Relaxed surfaces of V6SiC4 (Cmcm)

Miller indices refer to the conventional cell with roughly a = 3.0 Å, b = 9.9 Å, c = 15.3 Å. A slab's termination, or an adsorbate's site, needn't be the most stable one. Unless it was free, the lattice is the bulk crystal's, which may come from another functional.

A (001) slab (8 C, 2 Si and 12 V atoms), relaxed in RPBE with the first 11 atoms held:
22
Lattice="3.0152 0 0 1.5076 4.9483 0 0 0 28.4455" pbc="T T F"
C 1.508 1.373 10.517
V 0 0 11.134
C 3.015 3.575 11.75
V 1.508 2.191 12.367
C 3.015 0.888 13.03
V 3.015 4.563 13.458
V 3.015 1.393 14.988
Si 1.508 3.313 14.988
V 3.015 4.563 16.517
C 3.015 0.888 16.945
V 1.508 2.191 17.608
Si 3.015 1.477 7.058
V 1.508 3.356 7.485
V 1.508 0.419 8.772
C 1.508 4.069 9.258
V 3.015 2.726 9.935
C 3.015 3.578 18.225
V 3.015 0.02 18.834
C 1.508 1.369 19.491
V 3.015 2.772 20.009
C 1.508 4.019 20.846
V 1.508 0.305 21.11

A (001) slab with CO added as an adsorbate (17 C, 1 O, 4 Si and 24 V atoms), relaxed in RPBE with the first 32 atoms held:
46
Lattice="1.5076 4.9483 0 -6.0303 0 0 0 0 28.4455" pbc="T T F"
Si -3.015 1.477 5.808
Si 0 1.477 5.808
V -4.523 3.356 6.235
V -1.508 3.356 6.235
V -4.523 0.419 7.522
V -1.508 0.419 7.522
C -4.523 4.069 8.008
C -1.508 4.069 8.008
V -3.015 2.726 8.685
V 0 2.726 8.685
C -4.523 1.373 9.267
C -1.508 1.373 9.267
V -3.015 0 9.884
V 0 0 9.884
C -3.015 3.575 10.5
C 0 3.575 10.5
V -4.523 2.191 11.117
V -1.508 2.191 11.117
C -3.015 0.888 11.78
C 0 0.888 11.78
V -3.015 4.563 12.208
V 0 4.563 12.208
V -3.015 1.393 13.738
V 0 1.393 13.738
Si -4.523 3.313 13.738
Si -1.508 3.313 13.738
V -3.015 4.563 15.267
V 0 4.563 15.267
C -3.015 0.888 15.695
C 0 0.888 15.695
V -4.523 2.191 16.358
V -1.508 2.191 16.358
C -3.008 3.584 16.974
C -0.006 3.577 16.968
V -3.002 0.039 17.608
V -0.009 0.012 17.567
C -4.529 1.368 18.236
C -1.508 1.359 18.258
V -2.995 2.797 18.741
V -0.005 2.766 18.755
C -4.523 3.98 19.49
C -1.507 4.064 19.602
V -4.626 0.324 19.914
V -1.439 0.298 19.926
C 0.138 1.117 21.204
O -0.9 1.263 21.838

A (001) slab with CO added as an adsorbate (17 C, 1 O, 4 Si and 24 V atoms), relaxed in RPBE with the first 32 atoms held:
46
Lattice="1.5076 4.9483 0 -6.0303 0 0 0 0 28.4455" pbc="T T F"
V -4.523 0.305 6.086
V -1.508 0.305 6.086
C -4.523 4.019 6.349
C -1.508 4.019 6.349
V -3.015 2.772 7.186
V 0 2.772 7.186
C -4.523 1.369 7.705
C -1.508 1.369 7.705
V -3.015 0.02 8.362
V 0 0.02 8.362
C -3.015 3.578 8.97
C 0 3.578 8.97
V -4.523 2.191 9.587
V -1.508 2.191 9.587
C -3.015 0.888 10.25
C 0 0.888 10.25
V -3.015 4.563 10.678
V 0 4.563 10.678
V -3.015 1.393 12.208
V 0 1.393 12.208
Si -4.523 3.313 12.208
Si -1.508 3.313 12.208
V -3.015 4.563 13.738
V 0 4.563 13.738
C -3.015 0.888 14.165
C 0 0.888 14.165
V -4.523 2.191 14.829
V -1.508 2.191 14.829
C -3.015 3.575 15.445
C 0 3.575 15.445
V -3.015 0 16.062
V 0 0 16.062
C -4.524 1.363 16.679
C -1.512 1.373 16.665
V -3.021 2.741 17.247
V -0.019 2.721 17.256
C -4.514 4.023 17.957
C -1.513 4.037 17.967
V -4.533 0.417 18.398
V -1.492 0.372 18.398
V -4.602 3.369 19.802
V -1.436 3.437 19.817
Si -2.99 1.375 20.202
Si -0.009 1.388 20.17
C -0.11 4.676 20.526
O -0.504 0.029 21.323

A (130) slab (40 C, 10 Si and 60 V atoms), relaxed in r2SCAN:
110
Lattice="6.6451 0 0 0 15.2406 0 0 0 25.5993" pbc="T T F"
Si 1.161 11.43 7.131
C 3.951 9.464 7.745
V 5.875 9.909 7.679
V 3.567 11.43 7.7
V 5.875 12.952 7.679
C 3.951 13.397 7.745
C 6.625 8.215 8.161
V 1.993 8.856 8.175
V 1.993 14.005 8.175
C 6.625 14.646 8.161
C 2.595 0.62 8.556
C 2.595 7.001 8.556
V 4.628 7.657 8.561
V 4.628 15.204 8.561
V 0.571 1.149 8.909
C 5.269 1.923 8.876
C 5.269 5.697 8.876
V 0.571 6.471 8.909
Si 1.442 3.81 9.097
V 3.359 2.292 9.23
V 3.359 5.329 9.23
V 5.708 3.81 9.325
Si 5.803 11.43 9.496
V 1.558 11.43 9.629
V 3.898 9.935 9.815
V 3.898 12.926 9.815
C 1.945 9.487 10.022
C 1.945 13.374 10.022
V 6.595 8.893 10.262
V 6.595 13.968 10.262
C 4.619 8.207 10.444
C 4.619 14.654 10.444
V 2.601 0.001 10.654
V 2.601 7.619 10.654
C 0.585 0.61 10.776
C 0.585 7.011 10.776
V 5.235 1.244 11.017
V 5.235 6.377 11.017
C 3.26 1.888 11.159
C 3.26 5.732 11.159
V 1.324 2.362 11.41
V 1.324 5.258 11.41
V 3.668 3.81 11.517
Si 6.05 3.81 11.676
Si 3.788 11.43 11.717
V 6.174 11.43 11.852
V 1.863 9.944 11.964
V 1.863 12.917 11.964
C 6.575 9.511 12.242
C 6.575 13.35 12.242
V 4.61 8.855 12.435
V 4.61 14.006 12.435
C 2.601 8.238 12.627
C 2.601 14.622 12.627
V 0.592 0 12.8
V 0.592 7.62 12.8
C 5.229 0.618 12.973
C 5.229 7.002 12.973
V 3.22 1.235 13.165
V 3.22 6.385 13.165
C 1.255 1.891 13.357
C 1.255 5.73 13.357
V 5.967 2.324 13.635
V 5.967 5.297 13.635
V 1.657 3.81 13.748
Si 4.042 3.81 13.882
Si 1.78 11.43 13.924
V 4.162 11.43 14.082
V 6.506 9.983 14.189
V 6.506 12.878 14.189
C 4.57 9.508 14.44
C 4.57 13.352 14.44
V 2.595 8.864 14.582
V 2.595 13.997 14.582
C 0.6 8.23 14.823
C 0.6 14.631 14.823
V 5.229 -0.001 14.946
V 5.229 7.622 14.946
C 3.211 0.587 15.155
C 3.211 7.033 15.155
V 1.235 1.273 15.337
V 1.235 6.348 15.337
C 5.885 1.867 15.577
C 5.885 5.753 15.577
V 3.932 2.315 15.784
V 3.932 5.305 15.784
V 6.272 3.81 15.97
Si 2.027 3.81 16.104
V 2.123 11.43 16.274
V 4.471 9.912 16.369
V 4.471 12.949 16.369
Si 6.388 11.43 16.503
V 0.614 8.77 16.69
C 2.561 9.543 16.723
C 2.561 13.318 16.723
V 0.614 14.091 16.69
V 3.202 0.037 17.038
V 3.202 7.583 17.038
C 5.236 8.24 17.043
C 5.236 14.621 17.043
C 1.205 0.595 17.439
V 5.837 1.235 17.424
V 5.837 6.385 17.424
C 1.205 7.026 17.439
C 3.879 1.844 17.854
V 1.955 2.289 17.921
V 4.263 3.81 17.9
V 1.955 5.331 17.921
C 3.879 5.776 17.854
Si 0.024 3.81 18.469

A (130) slab (40 C, 10 Si and 60 V atoms), relaxed in r2SCAN with the first 40 atoms held:
110
Lattice="6.6451 0 0 0 15.2406 0 0 0 25.4272" pbc="T T F"
C 0.597 0.612 10.778
C 0.597 7.008 10.778
V 5.221 1.225 10.956
V 5.221 6.395 10.956
C 3.257 1.877 11.185
C 3.257 5.744 11.185
V 1.316 2.305 11.436
V 1.316 5.315 11.436
V 3.633 3.81 11.529
Si 6.036 3.81 11.701
Si 3.812 11.43 11.692
V 6.215 11.43 11.865
V 1.886 9.926 11.957
V 1.886 12.935 11.957
C 6.591 9.497 12.208
C 6.591 13.364 12.208
V 4.626 8.845 12.437
V 4.626 14.015 12.437
C 2.605 8.232 12.615
C 2.605 14.629 12.615
V 0.592 0 12.8
V 0.592 7.62 12.8
C 5.225 0.612 12.985
C 5.225 7.008 12.985
V 3.204 1.225 13.162
V 3.204 6.395 13.162
C 1.24 1.877 13.391
C 1.24 5.744 13.391
V 5.944 2.305 13.642
V 5.944 5.315 13.642
V 1.615 3.81 13.735
Si 4.018 3.81 13.907
Si 1.794 11.43 13.899
V 4.197 11.43 14.071
V 6.514 9.926 14.163
V 6.514 12.935 14.163
C 4.573 9.497 14.414
C 4.573 13.364 14.414
V 2.609 8.845 14.643
V 2.609 14.015 14.643
Si 1.166 11.43 7.112
Si 3.248 3.81 7.39
C 3.958 9.481 7.73
V 5.884 9.926 7.668
V 3.564 11.43 7.676
V 5.884 12.935 7.668
C 3.958 13.38 7.73
C 6.628 8.229 8.145
C 6.628 14.632 8.145
V 1.993 8.874 8.161
V 1.993 13.987 8.161
V 4.631 7.677 8.539
V 4.631 15.184 8.539
C 2.597 0.567 8.553
C 2.597 7.053 8.553
V 0.564 1.139 8.903
C 5.285 1.876 8.895
C 5.285 5.745 8.895
V 0.564 6.482 8.903
V 3.346 2.251 9.191
Si 1.405 3.81 9.179
V 3.346 5.369 9.191
V 5.654 3.81 9.312
Si 5.816 11.43 9.504
V 1.57 11.43 9.617
V 3.906 9.939 9.799
V 3.906 12.922 9.799
C 1.955 9.492 10.014
C 1.955 13.369 10.014
V 6.607 8.896 10.253
V 6.607 13.965 10.253
C 4.624 8.221 10.429
C 4.624 14.64 10.429
V 2.608 7.625 10.64
V 2.608 15.236 10.64
C 0.612 8.222 14.828
C 0.612 14.639 14.828
V 5.231 7.627 14.955
V 5.231 15.234 14.955
C 3.212 0.591 15.172
C 3.212 7.029 15.172
V 1.231 1.258 15.355
V 1.231 6.363 15.355
C 5.893 1.865 15.589
C 5.893 5.755 15.589
V 3.938 2.305 15.809
V 3.938 5.315 15.809
V 6.247 3.81 16.092
Si 2.012 3.81 16.151
V 4.479 9.936 16.345
V 2.135 11.43 16.25
V 4.479 12.925 16.345
Si 6.407 11.43 16.475
V 0.63 8.799 16.696
C 2.574 9.554 16.718
C 2.574 13.307 16.718
V 0.63 14.062 16.696
C 5.249 8.278 17.038
C 5.249 14.583 17.038
V 3.215 0.022 17.056
V 3.215 7.598 17.056
V 5.846 1.141 17.394
V 5.846 6.48 17.394
C 1.213 0.586 17.481
C 1.213 7.034 17.481
V 4.391 3.81 17.822
C 3.941 1.82 17.881
V 2.047 2.256 17.939
V 2.047 5.364 17.939
C 3.941 5.801 17.881
